Relaxed crystal structures

K3Pd4Tl4 (I-43m), relaxed in r2SCAN:
{"group": "I-43m", "cell": {"a": 8.416}, "sites": [["K", "6b", 0, 0.5, 0.5], ["Pd", "8c", 0.1188, 0.1188, 0.1188], ["Tl", "8c", 0.3021, 0.3021, 0.3021]]}

KPtTl (F-43m), relaxed in r2SCAN:
{"group": "F-43m", "cell": {"a": 11.462}, "sites": [["K", "16e", 0.3688, 0.3688, 0.3688], ["Pt", "16e", 0.0853, 0.0853, 0.0853], ["Tl", "16e", 0.8536, 0.8536, 0.8536]]}

Cs6K2AuTl11 (R-3c), relaxed in r2SCAN:
{"group": "R-3c", "cell": {"a": 10.476, "c": 55.423}, "sites": [["Cs", "36f", 0.2928, 0.3586, 0.0217], ["K", "12c", 0, 0, 0.0741], ["Tl", "36f", 0.7213, 0.0037, 0.2793], ["Tl", "18e", 0.2126, 0, 0.25], ["Tl", "12c", 0, 0, 0.202], ["Au", "6b", 0, 0, 0]]}

Cs3Tl2Sn4 (Immm), relaxed in r2SCAN:
{"group": "Immm", "cell": {"a": 11.493, "b": 11.503, "c": 11.763}, "sites": [["Cs", "4j", 0.5, 0, 0.3246], ["Cs", "4f", 0.3235, 0.5, 0], ["Cs", "4h", 0, 0.3302, 0.5], ["Tl", "8l", 0, 0.144, 0.2277], ["Sn", "8m", 0.2186, 0, 0.1288], ["Sn", "8n", 0.1322, 0.2116, 0]]}

K3Tl2Sn4 (Immm), relaxed in r2SCAN:
{"group": "Immm", "cell": {"a": 10.934, "b": 10.87, "c": 11.122}, "sites": [["K", "4j", 0.5, 0, 0.3257], ["K", "4f", 0.3243, 0.5, 0], ["K", "4h", 0, 0.335, 0.5], ["Tl", "8l", 0, 0.1525, 0.2404], ["Sn", "8m", 0.2298, 0, 0.1368], ["Sn", "8n", 0.1391, 0.2231, 0]]}

Cs3Tl2Pb4 (Immm), relaxed in r2SCAN:
{"group": "Immm", "cell": {"a": 11.744, "b": 11.634, "c": 11.781}, "sites": [["Cs", "4j", 0.5, 0, 0.3234], ["Cs", "4f", 0.327, 0.5, 0], ["Cs", "4h", 0, 0.3294, 0.5], ["Tl", "8l", 0, 0.1432, 0.229], ["Pb", "8m", 0.2198, 0, 0.1359], ["Pb", "8n", 0.1349, 0.2187, 0]]}

Cs6CdTl6Sn6 (R-3), relaxed in r2SCAN:
{"group": "R-3", "cell": {"a": 16.51, "c": 10.087}, "sites": [["Cs", "18f", 0.22, 0.9482, 0.4475], ["Cd", "3a", 0, 0, 0], ["Tl", "18f", 0.0258, 0.2014, 0.0565], ["Sn", "18f", 0.1151, 0.1, 0.2416]]}

Cs3Na2Tl4Sn2 (Immm), relaxed in r2SCAN:
{"group": "Immm", "cell": {"a": 11.819, "b": 11.761, "c": 11.787}, "sites": [["Cs", "4j", 0.5, 0, 0.3336], ["Cs", "4f", 0.3334, 0.5, 0], ["Cs", "4h", 0, 0.3288, 0.5], ["Na", "8k", 0.25, 0.25, 0.25], ["Sn", "8l", 0, 0.128, 0.2154], ["Tl", "8m", 0.2256, 0, 0.1376], ["Tl", "8n", 0.1351, 0.2236, 0]]}

Cs6MgTl6Sn6 (R-3), relaxed in r2SCAN:
{"group": "R-3", "cell": {"a": 16.503, "c": 10.091}, "sites": [["Cs", "18f", 0.2193, 0.948, 0.4479], ["Mg", "3a", 0, 0, 0], ["Tl", "18f", 0.0268, 0.2014, 0.0564], ["Sn", "18f", 0.1152, 0.0996, 0.2392]]}

Cs6MgTl6Sn6 (R-3), relaxed in r2SCANh:
{"group": "R-3", "cell": {"a": 16.502, "c": 10.063}, "sites": [["Cs", "18f", 0.2189, 0.9478, 0.4477], ["Mg", "3a", 0, 0, 0], ["Tl", "18f", 0.0271, 0.201, 0.0567], ["Sn", "18f", 0.1151, 0.0989, 0.239]]}

Cs4MgTl4Sn8 (Immm), relaxed in r2SCAN:
{"group": "Immm", "cell": {"a": 11.178, "b": 13.083, "c": 10.887}, "sites": [["Cs", "4f", 0.2513, 0.5, 0], ["Cs", "4h", 0, 0.3382, 0.5], ["Mg", "2a", 0, 0, 0], ["Tl", "8l", 0, 0.1303, 0.2515], ["Sn", "8m", 0.2308, 0, 0.1399], ["Sn", "8n", 0.1398, 0.1943, 0]]}

Cs4MgTl4Sn8 (C2/m), no spin, relaxed in r2SCAN:
{"group": "C2/m", "cell": {"a": 13.859, "b": 11.49, "c": 10.674, "beta": 127.35}, "sites": [["Cs", "4g", 0, 0.2653, 0], ["Cs", "4i", 0.3553, 0, 0.2382], ["Mg", "2c", 0, 0, 0.5], ["Tl", "4i", 0.0788, 0, 0.2704], ["Tl", "4i", 0.2923, 0, 0.6557], ["Sn", "8j", 0.1039, 0.2275, 0.4805], ["Sn", "8j", 0.1552, 0.1361, 0.7917]]}

Cs6LiTl5Sn7 (Cm), relaxed in r2SCAN:
{"group": "Im", "cell": {"a": 11.732, "b": 11.609, "c": 11.515, "beta": 90}, "sites": [["Cs", "2a", 0.5, 0, 0.328], ["Cs", "2a", 0.4939, 0, 0.6707], ["Cs", "2a", 0.1797, 0, 0.4974], ["Cs", "2a", 0.8367, 0, 0.4963], ["Cs", "4b", 0.0033, 0.3246, 0.4961], ["Li", "2a", 0.0049, 0, -0.001], ["Tl", "4b", 0.1486, 0.2342, -0.0013], ["Tl", "2a", 0.7701, 0, 0.1457], ["Tl", "2a", 0.7732, 0, 0.8505], ["Tl", "2a", 0.2301, 0, 0.1422], ["Sn", "2a", 0.2139, 0, 0.8617], ["Sn", "4b", 0.8742, 0.2148, -0.0024], ["Sn", "4b", 0.0003, 0.1322, 0.2134], ["Sn", "4b", 0.0046, 0.1336, 0.7807]]}

Cs6LiTl5Sn7 (P1), relaxed in r2SCAN:
{"group": "P1", "cell": {"a": 10.172, "b": 10.186, "c": 9.601, "alpha": 108.33, "beta": 108.26, "gamma": 110.6}, "sites": [["Cs", "1a", 0.326, 0.826, 0.5], ["Cs", "1a", 0.6572, 0.1649, 0.4798], ["Cs", "1a", 0.4793, 0.6652, 0.1703], ["Cs", "1a", 0.5077, 0.345, 0.8329], ["Cs", "1a", 0.829, 0.4999, 0.316], ["Cs", "1a", 0.1813, 0.5215, 0.6782], ["Li", "1a", -0.0028, 0.0053, 0.498], ["Tl", "1a", 0.2291, 0.1498, 0.3768], ["Tl", "1a", 0.7719, 0.1525, 0.9089], ["Tl", "1a", 0.3646, 0.227, 0.1321], ["Tl", "1a", 0.0823, 0.228, 0.8465], ["Tl", "1a", 0.8474, 0.6233, 0.7588], ["Sn", "1a", 0.1194, 0.9164, 0.7724], ["Sn", "1a", 0.1259, 0.342, 0.2088], ["Sn", "1a", 0.8722, 0.0897, 0.2212], ["Sn", "1a", 0.2015, 0.8727, 0.0764], ["Sn", "1a", 0.7881, 0.8754, 0.6508], ["Sn", "1a", 0.9181, 0.7985, 0.1386], ["Sn", "1a", 0.6605, 0.8002, 0.8758]]}
